Relaxed crystal structures

BaSrCoN2 (C2/m), relaxed in r2SCAN:
{"group": "C2/m", "cell": {"a": 11.51, "b": 5.556, "c": 7.359, "beta": 125.8}, "sites": [["Sr", "4i", 0.0516, 0, 0.2799], ["Ba", "4i", 0.3115, 0, 0.8885], ["Co", "4i", 0.3725, 0, 0.378], ["N", "4i", 0.1902, 0, 0.1162], ["N", "4i", 0.4791, 0, 0.6805]]}

SrMgCoN2 (C2/m), relaxed in r2SCAN:
{"group": "C2/m", "cell": {"a": 12.404, "b": 4.328, "c": 8.028, "beta": 131.93}, "sites": [["Sr", "4i", 0.0791, 0, 0.282], ["Mg", "4i", 0.3122, 0, 0.9799], ["Co", "4i", 0.3726, 0, 0.3724], ["N", "4i", 0.1893, 0, 0.087], ["N", "4i", 0.4913, 0, 0.6712]]}

BaMgCoN2 (C2/m), relaxed in r2SCAN:
{"group": "C2/m", "cell": {"a": 13.344, "b": 4.356, "c": 8.443, "beta": 134.7}, "sites": [["Ba", "4i", 0.0851, 0, 0.2911], ["Mg", "4i", 0.3074, 0, 0.9823], ["Co", "4i", 0.3755, 0, 0.3685], ["N", "4i", 0.1957, 0, 0.0851], ["N", "4i", 0.4967, 0, 0.6677]]}

BaSrCoN2 (C2/m), relaxed in r2SCAN:
{"group": "C2/m", "cell": {"a": 12.082, "b": 5.341, "c": 7.892, "beta": 129.22}, "sites": [["Ba", "4i", 0.0761, 0, 0.3079], ["Sr", "4i", 0.3152, 0, 0.9352], ["Co", "4i", 0.3735, 0, 0.3701], ["N", "4i", 0.1937, 0, 0.1069], ["N", "4i", 0.4783, 0, 0.6647]]}

SrCaCoN2 (C2/m), relaxed in r2SCAN:
{"group": "C2/m", "cell": {"a": 11.054, "b": 5.165, "c": 6.911, "beta": 123.2}, "sites": [["Ca", "4i", 0.0403, 0, 0.2644], ["Sr", "4i", 0.3155, 0, 0.8877], ["Co", "4i", 0.3702, 0, 0.3819], ["N", "4i", 0.1873, 0, 0.1169], ["N", "4i", 0.4771, 0, 0.6933]]}
